Relaxed structures from a DFT study of AlH3(N(CH3)3) adsorbed on Al/Sc-terminated Al3Sc(111) precovered with 16.4 Al per nm²

They can include metastable forms and reference structures, such as a clean host or a free molecule. Learned potentials proposed many of the starting structures, and made any amorphous part.

A slab (Al68C3H12NSc16), relaxed in rev-vdW-DF2 with the first 32 atoms held:
100
Lattice="11.5808 0 0 -5.7904 10.0292 0 0 0 30" pbc="T T F"
Sc 0 0 6
Al 2.895 0 6
Sc 5.79 0 6
Al 8.686 0 6
Al -1.448 2.507 6
Al 1.448 2.507 6
Al 4.343 2.507 6
Al 7.238 2.507 6
Sc -2.895 5.015 6
Al 0 5.015 6
Sc 2.895 5.015 6
Al 5.79 5.015 6
Al -4.343 7.522 6
Al -1.448 7.522 6
Al 1.448 7.522 6
Al 4.343 7.522 6
Al 1.448 0.836 8.364
Al 4.343 0.836 8.364
Al 7.238 0.836 8.364
Al 10.133 0.836 8.364
Sc 0 3.343 8.364
Al 2.895 3.343 8.364
Sc 5.79 3.343 8.364
Al 8.686 3.343 8.364
Al -1.448 5.85 8.364
Al 1.448 5.85 8.364
Al 4.343 5.85 8.364
Al 7.238 5.85 8.364
Sc -2.895 8.358 8.364
Al 0 8.358 8.364
Sc 2.895 8.358 8.364
Al 5.79 8.358 8.364
Al 0.003 1.706 10.738
Al 5.793 1.674 10.726
Al 1.415 4.171 10.727
Al 4.34 4.174 10.706
Al 2.885 6.706 10.677
Sc 5.781 6.682 10.726
Al -4.331 9.196 10.721
Al -1.459 9.191 10.712
Al 1.453 9.194 10.717
Al 4.334 9.213 10.723
Sc 2.897 1.688 10.782
Sc 8.681 1.67 10.783
Al -1.488 4.192 10.788
Al 7.251 4.174 10.79
Al -2.903 6.669 10.804
Sc -0.008 6.692 10.775
Sc 0.028 0.034 13.017
Sc 2.888 5.076 12.964
Al 4.363 7.579 13.04
Sc -0.013 9.98 13.037
Al 5.75 4.957 13.067
Al 1.504 7.543 13.076
Al 7.188 7.528 13.117
Al -2.881 10.008 13.08
Al -1.407 2.527 13.152
Al 7.145 2.486 13.205
Al 0.013 5.012 13.156
Al -1.47 7.496 13.232
Al 8.685 0.013 13.266
Al 1.453 2.534 13.286
Al 4.316 2.528 13.264
Sc 8.636 5.008 13.398
Al -1.452 9.171 15.44
Al 1.79 0.26 15.474
Al 8.502 2.678 15.532
Al 3.927 4.241 15.477
Al 1.401 5.331 15.513
Al 3.47 6.949 15.45
Al 5.58 8.491 15.506
Al 6.582 0.915 15.639
Al -0.654 1.313 15.573
Al -0.864 3.971 15.634
Al 6.175 5.766 15.575
Al 1.043 8.231 15.614
Al -3.478 7.496 15.709
Al 4.032 1.675 15.912
Al -1.026 6.566 15.953
Al 3.18 9.712 16.153
Al 1.507 2.772 16.436
Al 6.173 3.338 16.771
Al 8.501 5.038 16.824
H 1.795 2.803 18.13
Al 3.624 3.139 18.229
H 5.505 3.279 18.316
H -2.517 10.015 18.4
H 5.496 0.738 18.989
H 1.838 0.75 19.14
H 3.435 4.486 19.075
C 2.873 0.435 19.32
N 3.699 1.615 19.692
C 5.092 1.153 19.924
H -2.889 9.721 20.134
H 5.715 1.998 20.24
H 5.099 0.373 20.705
H 2.13 2.547 20.764
C 3.158 2.205 20.943
H 3.77 3.067 21.236
H 3.162 1.451 21.747

A slab (Al68C3H12NSc16), relaxed in rev-vdW-DF2 with the first 32 atoms held:
100
Lattice="11.5808 0 0 -5.7904 10.0292 0 0 0 30" pbc="T T F"
Sc 0 0 6
Al 2.895 0 6
Sc 5.79 0 6
Al 8.686 0 6
Al -1.448 2.507 6
Al 1.448 2.507 6
Al 4.343 2.507 6
Al 7.238 2.507 6
Sc -2.895 5.015 6
Al 0 5.015 6
Sc 2.895 5.015 6
Al 5.79 5.015 6
Al -4.343 7.522 6
Al -1.448 7.522 6
Al 1.448 7.522 6
Al 4.343 7.522 6
Al 1.448 0.836 8.364
Al 4.343 0.836 8.364
Al 7.238 0.836 8.364
Al 10.133 0.836 8.364
Sc 0 3.343 8.364
Al 2.895 3.343 8.364
Sc 5.79 3.343 8.364
Al 8.686 3.343 8.364
Al -1.448 5.85 8.364
Al 1.448 5.85 8.364
Al 4.343 5.85 8.364
Al 7.238 5.85 8.364
Sc -2.895 8.358 8.364
Al 0 8.358 8.364
Sc 2.895 8.358 8.364
Al 5.79 8.358 8.364
Sc 2.892 1.692 10.747
Al 5.796 1.675 10.719
Al -1.447 4.171 10.74
Al 4.33 4.189 10.696
Al 7.221 4.16 10.728
Al -2.906 6.694 10.71
Al 2.887 6.716 10.739
Sc 5.791 6.685 10.742
Al -1.471 9.185 10.711
Al 1.456 9.186 10.734
Al -0.007 1.671 10.791
Sc 8.679 1.669 10.772
Al 1.415 4.176 10.754
Sc -0.008 6.682 10.768
Al -4.361 9.212 10.775
Al 4.368 9.217 10.771
Sc 2.917 5.042 13.027
Sc 8.631 5.029 13.038
Sc -0.026 9.998 13.005
Al 2.901 0.012 13.066
Al 4.383 2.485 13.081
Al 10.08 2.543 13.122
Al 5.758 4.973 13.07
Al -4.337 7.548 13.147
Al -1.484 7.504 13.104
Al 4.35 7.532 13.119
Al 8.649 0.011 13.151
Al 1.499 2.542 13.211
Al 1.423 7.532 13.2
Sc 0.015 0.027 13.347
Al 7.245 2.484 13.347
Al 0 5.024 13.259
Al -0.074 2.365 15.406
Al 4.672 0.99 15.493
Al 4.305 3.614 15.483
Al 4.078 6.196 15.497
Al -2.834 6.712 15.502
Al -0.687 8.321 15.524
Al 3.852 8.883 15.501
Al 1.419 10.026 15.53
Al 9.105 3.752 15.574
Al 1.741 4.37 15.573
Al 6.672 5.027 15.571
Al -3.32 9.423 15.628
Al 6.223 7.734 15.758
Al 1.671 7.163 15.953
Al -0.536 5.564 16.066
Al 9.327 1.291 16.549
Al 2.342 1.918 16.544
Al 6.787 2.511 16.45
Al 0.121 0.12 16.861
H 6.278 2.656 18.092
Al 4.713 1.843 18.248
H 2.945 1.898 18.159
H 4.695 4.977 18.603
H 3.001 4.429 18.724
H 5.049 0.563 19.152
C 3.937 4.563 19.284
N 4.399 3.253 19.804
H 6.414 3.9 19.901
H 3.768 5.268 20.116
H 2.427 2.576 20.182
C 5.664 3.44 20.555
C 3.375 2.696 20.721
H 6.034 2.462 20.891
H 3.708 1.715 21.082
H 5.49 4.09 21.429
H 3.225 3.376 21.577

A slab (Al68C3H12NSc16), relaxed in rev-vdW-DF2 with the first 32 atoms held:
100
Lattice="11.5808 0 0 -5.7904 10.0292 0 0 0 30" pbc="T T F"
Sc 0 0 6
Al 2.895 0 6
Sc 5.79 0 6
Al 8.686 0 6
Al -1.448 2.507 6
Al 1.448 2.507 6
Al 4.343 2.507 6
Al 7.238 2.507 6
Sc -2.895 5.015 6
Al 0 5.015 6
Sc 2.895 5.015 6
Al 5.79 5.015 6
Al -4.343 7.522 6
Al -1.448 7.522 6
Al 1.448 7.522 6
Al 4.343 7.522 6
Al 1.448 0.836 8.364
Al 4.343 0.836 8.364
Al 7.238 0.836 8.364
Al 10.133 0.836 8.364
Sc 0 3.343 8.364
Al 2.895 3.343 8.364
Sc 5.79 3.343 8.364
Al 8.686 3.343 8.364
Al -1.448 5.85 8.364
Al 1.448 5.85 8.364
Al 4.343 5.85 8.364
Al 7.238 5.85 8.364
Sc -2.895 8.358 8.364
Al 0 8.358 8.364
Sc 2.895 8.358 8.364
Al 5.79 8.358 8.364
Al 5.78 1.666 10.73
Sc 8.672 1.671 10.739
Al -1.447 4.183 10.705
Al 1.437 4.173 10.717
Al 4.346 4.174 10.708
Al 7.217 4.177 10.737
Al -2.901 6.701 10.705
Al 2.895 6.711 10.738
Al -1.465 9.195 10.734
Al 1.443 9.192 10.736
Al -0.014 1.667 10.795
Sc 2.878 1.688 10.763
Sc 0.014 6.696 10.751
Sc 5.778 6.678 10.759
Al -4.383 9.214 10.772
Al 4.351 9.202 10.774
Sc 2.919 4.979 13.011
Sc -2.881 5.053 13.005
Al 2.899 0.004 13.094
Al 4.391 2.492 13.105
Al 10.083 2.535 13.076
Al 0.033 4.979 13.069
Al -1.463 7.51 13.093
Al -4.332 7.553 13.094
Al 2.85 9.933 13.1
Sc -0.019 10.005 13.08
Al 7.263 2.529 13.167
Al 5.799 5.006 13.213
Al 4.298 7.527 13.177
Sc 11.549 0.031 13.35
Al 1.462 2.513 13.291
Al 1.447 7.495 13.351
Al 4.297 0.8 15.511
Al 9.123 0.989 15.485
Al 3.981 3.537 15.546
Al 1.46 4.455 15.451
Al -1.044 5.456 15.469
Al 3.56 6.237 15.544
Al -3.438 6.582 15.492
Al 5.713 7.801 15.519
Al -0.495 2.66 15.572
Al 8.544 3.684 15.564
Al -3.715 9.291 15.574
Al -1.243 8.181 15.669
Al 1.091 9.526 15.717
Al 6.487 2.169 15.779
Al 6.108 5.014 16.049
Al 1.926 1.876 16.194
Al 1.039 6.92 16.351
Al 11.443 0.213 16.733
Al 3.447 8.654 16.686
H 0.726 6.936 18.122
H 3.026 8.724 18.386
Al 1.341 8.451 18.576
H 2.352 5.601 19.277
H 0.433 9.535 19.313
H 3.765 6.68 19.429
C 2.88 6.291 19.95
H 0.257 6.194 20.339
N 1.983 7.414 20.312
H 3.584 8.747 20.671
H 3.198 5.748 20.857
C 0.783 6.892 21.003
H 0.112 7.728 21.247
C 2.697 8.364 21.194
H 2.033 9.204 21.435
H 1.07 6.368 21.931
H 3.011 7.864 22.126

A slab (Al68C3H12NSc16), relaxed in rev-vdW-DF2 with the first 32 atoms held:
100
Lattice="11.5808 0 0 -5.7904 10.0292 0 0 0 30" pbc="T T F"
Sc 0 0 6
Al 2.895 0 6
Sc 5.79 0 6
Al 8.686 0 6
Al -1.448 2.507 6
Al 1.448 2.507 6
Al 4.343 2.507 6
Al 7.238 2.507 6
Sc -2.895 5.015 6
Al 0 5.015 6
Sc 2.895 5.015 6
Al 5.79 5.015 6
Al -4.343 7.522 6
Al -1.448 7.522 6
Al 1.448 7.522 6
Al 4.343 7.522 6
Al 1.448 0.836 8.364
Al 4.343 0.836 8.364
Al 7.238 0.836 8.364
Al 10.133 0.836 8.364
Sc 0 3.343 8.364
Al 2.895 3.343 8.364
Sc 5.79 3.343 8.364
Al 8.686 3.343 8.364
Al -1.448 5.85 8.364
Al 1.448 5.85 8.364
Al 4.343 5.85 8.364
Al 7.238 5.85 8.364
Sc -2.895 8.358 8.364
Al 0 8.358 8.364
Sc 2.895 8.358 8.364
Al 5.79 8.358 8.364
Al 0.004 1.706 10.738
Al 5.794 1.674 10.726
Al 1.415 4.171 10.727
Al 4.34 4.174 10.707
Al 2.885 6.705 10.677
Sc 5.781 6.681 10.725
Al -4.331 9.196 10.721
Al -1.459 9.19 10.712
Al 1.452 9.194 10.717
Al 4.335 9.212 10.723
Sc 2.897 1.688 10.782
Sc 8.681 1.67 10.782
Al -1.488 4.191 10.788
Al 7.251 4.173 10.79
Al -2.902 6.669 10.804
Sc -0.009 6.692 10.775
Sc 0.028 0.033 13.017
Sc 2.889 5.075 12.965
Al 4.362 7.578 13.041
Sc -0.014 9.98 13.037
Al 5.751 4.958 13.067
Al 1.503 7.543 13.077
Al 7.188 7.528 13.116
Al -2.881 10.007 13.08
Al -1.406 2.527 13.152
Al 7.147 2.486 13.204
Al 0.014 5.012 13.157
Al -1.469 7.496 13.233
Al 8.684 0.013 13.264
Al 1.454 2.533 13.285
Al 4.317 2.53 13.261
Sc 8.638 5.008 13.398
Al -1.448 9.166 15.443
Al 1.793 0.257 15.475
Al 8.507 2.679 15.53
Al 3.926 4.239 15.481
Al 1.404 5.332 15.515
Al 3.474 6.947 15.451
Al 5.584 8.489 15.506
Al 6.59 0.914 15.631
Al -0.648 1.314 15.573
Al -0.86 3.97 15.636
Al 6.175 5.763 15.578
Al 1.047 8.231 15.615
Al -3.474 7.491 15.703
Al 4.039 1.671 15.902
Al -1.022 6.565 15.958
Al 3.187 9.711 16.149
Al 1.516 2.771 16.434
Al 6.176 3.334 16.768
Al 8.503 5.038 16.825
H 1.811 2.791 18.128
Al 3.638 3.118 18.231
H 5.517 3.268 18.318
H 3.099 0 18.395
H 5.413 0.593 18.806
H 3.444 4.455 19.091
H 1.786 0.835 19.276
C 2.811 0.453 19.355
N 3.742 1.57 19.67
C 5.114 1.01 19.779
H 5.818 1.803 20.058
H -2.924 9.719 20.15
H 5.13 0.212 20.54
H 2.335 2.585 20.885
C 3.35 2.174 20.969
H 4.041 2.989 21.216
H 3.374 1.409 21.763

A slab (Al68C3H12NSc16), relaxed in rev-vdW-DF2 with the first 32 atoms held:
100
Lattice="11.5808 0 0 -5.7904 10.0292 0 0 0 30" pbc="T T F"
Sc 0 0 6
Al 2.895 0 6
Sc 5.79 0 6
Al 8.686 0 6
Al -1.448 2.507 6
Al 1.448 2.507 6
Al 4.343 2.507 6
Al 7.238 2.507 6
Sc -2.895 5.015 6
Al 0 5.015 6
Sc 2.895 5.015 6
Al 5.79 5.015 6
Al -4.343 7.522 6
Al -1.448 7.522 6
Al 1.448 7.522 6
Al 4.343 7.522 6
Al 1.448 0.836 8.364
Al 4.343 0.836 8.364
Al 7.238 0.836 8.364
Al 10.133 0.836 8.364
Sc 0 3.343 8.364
Al 2.895 3.343 8.364
Sc 5.79 3.343 8.364
Al 8.686 3.343 8.364
Al -1.448 5.85 8.364
Al 1.448 5.85 8.364
Al 4.343 5.85 8.364
Al 7.238 5.85 8.364
Sc -2.895 8.358 8.364
Al 0 8.358 8.364
Sc 2.895 8.358 8.364
Al 5.79 8.358 8.364
Al 0.003 1.7 10.714
Al 5.788 1.682 10.722
Al -1.461 4.188 10.744
Sc 5.781 6.699 10.733
Al -4.35 9.19 10.713
Al -1.454 9.191 10.694
Al 1.456 9.185 10.714
Al 4.326 9.2 10.735
Sc 2.907 1.672 10.757
Sc 8.68 1.669 10.772
Al 1.455 4.187 10.767
Al 4.328 4.188 10.762
Al 7.241 4.184 10.753
Al -2.917 6.689 10.766
Sc -0.014 6.697 10.752
Al 2.893 6.67 10.758
Sc 0.013 0.058 13.004
Al -2.907 9.993 13.045
Sc -0.003 9.979 13.001
Al -1.432 2.535 13.113
Al 1.456 2.506 13.148
Al 7.18 2.474 13.136
Al 0.029 5.017 13.106
Al 5.802 5.042 13.051
Al -1.484 7.537 13.148
Al 1.491 7.519 13.093
Al 4.356 2.483 13.224
Sc -2.883 5.008 13.169
Sc 2.911 5.014 13.241
Al 7.218 7.541 13.249
Al 4.379 7.573 13.15
Al 8.69 0.011 13.3
Al 1.705 0.559 15.423
Al 5.882 3.723 15.384
Al -1.665 9.475 15.403
Al -0.746 1.526 15.539
Al -1.049 4.184 15.516
Al 5.759 6.288 15.526
Al 0.81 8.474 15.513
Al 8.394 2.649 15.552
Al 1.121 5.806 15.609
Al 3.256 7.286 15.627
Al 5.353 8.888 15.609
Al 6.294 1.098 15.702
Al -1.389 6.814 15.744
Al 1.455 3.209 15.789
Al 3.853 2.141 16.081
Al 2.935 10.01 16.193
Al 8.098 5.192 16.271
Al -3.782 7.983 16.266
Al 3.518 4.802 16.505
H 8.378 5.044 18.009
H -3.437 8.115 18.042
Al -2.644 6.638 18.412
H 6.067 5.53 18.925
H 5.955 7.311 18.961
H -1.287 6.713 19.252
C 6.196 6.42 19.557
N 7.6 6.5 20.028
H 7.798 4.4 20.184
H -4.051 8.598 20.28
H 5.506 6.357 20.417
C 7.934 5.289 20.814
C -3.803 7.706 20.87
H -2.599 5.344 21.137
H -2.757 7.77 21.196
H 7.277 5.214 21.697
H 7.117 7.656 21.753

A slab (Al67Sc16), relaxed in rev-vdW-DF2 with the first 32 atoms held:
83
Lattice="11.5808 0 0 -5.7904 10.0292 0 0 0 30" pbc="T T F"
Sc 0 0 6
Al 2.895 0 6
Sc 5.79 0 6
Al 8.686 0 6
Al -1.448 2.507 6
Al 1.448 2.507 6
Al 4.343 2.507 6
Al 7.238 2.507 6
Sc -2.895 5.015 6
Al 0 5.015 6
Sc 2.895 5.015 6
Al 5.79 5.015 6
Al -4.343 7.522 6
Al -1.448 7.522 6
Al 1.448 7.522 6
Al 4.343 7.522 6
Al 1.448 0.836 8.364
Al 4.343 0.836 8.364
Al 7.238 0.836 8.364
Al 10.133 0.836 8.364
Sc 0 3.343 8.364
Al 2.895 3.343 8.364
Sc 5.79 3.343 8.364
Al 8.686 3.343 8.364
Al -1.448 5.85 8.364
Al 1.448 5.85 8.364
Al 4.343 5.85 8.364
Al 7.238 5.85 8.364
Sc -2.895 8.358 8.364
Al 0 8.358 8.364
Sc 2.895 8.358 8.364
Al 5.79 8.358 8.364
Al 0.004 1.698 10.711
Al 5.79 1.694 10.727
Sc 8.682 1.664 10.74
Al 1.428 4.176 10.735
Al 4.337 4.18 10.72
Al 2.881 6.687 10.718
Sc 5.776 6.688 10.744
Al -4.343 9.202 10.709
Al -1.464 9.194 10.72
Al 1.449 9.189 10.703
Al 4.322 9.188 10.732
Sc 2.91 1.686 10.796
Al -1.484 4.205 10.778
Al 7.251 4.191 10.775
Al -2.908 6.687 10.811
Sc -0.017 6.701 10.77
Sc -0.004 0.046 12.996
Sc 2.87 4.996 13.046
Sc 0.014 10.001 13.009
Al -1.447 2.543 13.108
Al 7.197 2.519 13.12
Al 5.735 4.931 13.084
Al -0.001 5.021 13.112
Al 1.483 7.508 13.109
Al 7.177 7.552 13.115
Al -2.873 9.985 13.112
Al 8.676 0.009 13.18
Al 1.433 2.494 13.172
Al 4.355 7.547 13.165
Al -1.437 7.534 13.322
Sc 8.645 5.044 13.367
Al 4.347 2.467 13.452
Al 1.915 0.493 15.544
Al 6.524 1.268 15.486
Al -0.469 1.599 15.5
Al 8.621 2.821 15.494
Al 4.189 4.46 15.543
Al 1.466 5.822 15.503
Al 6.344 5.968 15.488
Al 1.125 8.576 15.535
Al 5.711 8.694 15.528
Al -1.399 9.563 15.51
Al -0.746 4.269 15.635
Al -3.34 7.719 15.617
Al 1.788 3.173 15.781
Al 3.68 7.14 15.795
Al 9.079 -0.001 15.977
Al -0.923 6.916 16.169
Al 4.121 2.019 16.612
Al -3.002 5.216 16.782
Al 6.395 3.58 16.957
